Relaxed structures: Fm-3m Pd(100) on Pm-3m BaMoO3(100)

2 cells of Pd(100) on 1 of BaMoO3(100), with [010] along [010]; the film is strained by +3.4% and +3.4% in the plane and −5.4% along its normal. The learned potential PET-MAD placed the film on the substrate, for up to three pairs of terminations. DFT then relaxed up to 6 Å on each side of the interface, with the rest of the substrate held and the rest of the film rigid, and the same atoms of each slab alone.

The interface (Ba3Mo3O9Pd12), relaxed in r2SCAN+rVV10:
27
Lattice="4.0299 0 0 0 4.0299 0 0 0 34.56" pbc="T T F"
O 2.015 2.011 6.618
Ba 0.002 4.027 6.7
O 0.001 2.013 8.611
Mo 2.015 2.013 8.628
O 2.018 4.027 8.61
O 2.017 2.016 10.663
Ba 4.027 4.026 10.666
O 0.003 2.014 12.683
Mo 2.018 2.015 12.69
O 2.017 4.029 12.683
O 2.026 2.018 14.719
Ba 4.022 4.021 14.76
O 0.011 1.997 16.649
O 1.996 0.002 16.652
Mo 1.985 1.99 16.733
Pd 3.77 1.853 18.786
Pd 1.758 3.864 18.778
Pd 1.79 1.869 20.667
Pd 3.807 3.885 20.675
Pd 3.817 1.875 22.492
Pd 1.801 3.89 22.493
Pd 1.803 1.876 24.316
Pd 3.818 3.891 24.316
Pd 3.818 1.877 26.138
Pd 1.803 3.892 26.138
Pd 1.804 1.877 27.951
Pd 3.819 3.892 27.951

The strained slab of Fm-3m Pd(100) alone (Pd12), relaxed in r2SCAN+rVV10:
12
Lattice="4.0299 0 0 0 4.0299 0 0 0 22.4" pbc="T T F"
Pd 3.829 1.875 6.665
Pd 1.814 3.891 6.665
Pd 1.813 1.875 8.491
Pd 3.828 3.89 8.491
Pd 3.828 1.875 10.298
Pd 1.813 3.89 10.298
Pd 1.813 1.875 12.113
Pd 3.828 3.89 12.113
Pd 3.828 1.875 13.935
Pd 1.813 3.89 13.935
Pd 1.814 1.875 15.749
Pd 3.829 3.89 15.749

The interface (Ba3Mo3O9Pd12), relaxed in r2SCAN+rVV10:
27
Lattice="4.0299 0 0 0 4.0299 0 0 0 35.84" pbc="T T F"
O 0.001 2.014 6.892
O 2.017 4.027 6.89
Mo 2.016 2.017 6.977
Ba 4.028 4.029 8.845
O 2.017 2.012 8.91
O 0.001 2.014 10.927
Mo 2.015 2.015 10.939
O 2.018 4.029 10.926
O 2.015 2.014 12.915
Ba 0 4.029 12.981
O 0 2.014 14.935
O 2.015 4.029 14.935
Mo 2.015 2.014 14.988
O 2.015 2.013 16.85
Ba 4.029 4.028 17.272
Pd 4.029 1.987 19.907
Pd 2.014 4.001 19.907
Pd 2.014 1.986 21.744
Pd 4.029 4.001 21.753
Pd 4.029 1.985 23.572
Pd 2.014 4 23.572
Pd 2.014 1.985 25.379
Pd 4.029 4 25.379
Pd 4.029 1.986 27.201
Pd 2.014 4.001 27.201
Pd 2.014 1.985 29.015
Pd 4.029 4 29.015
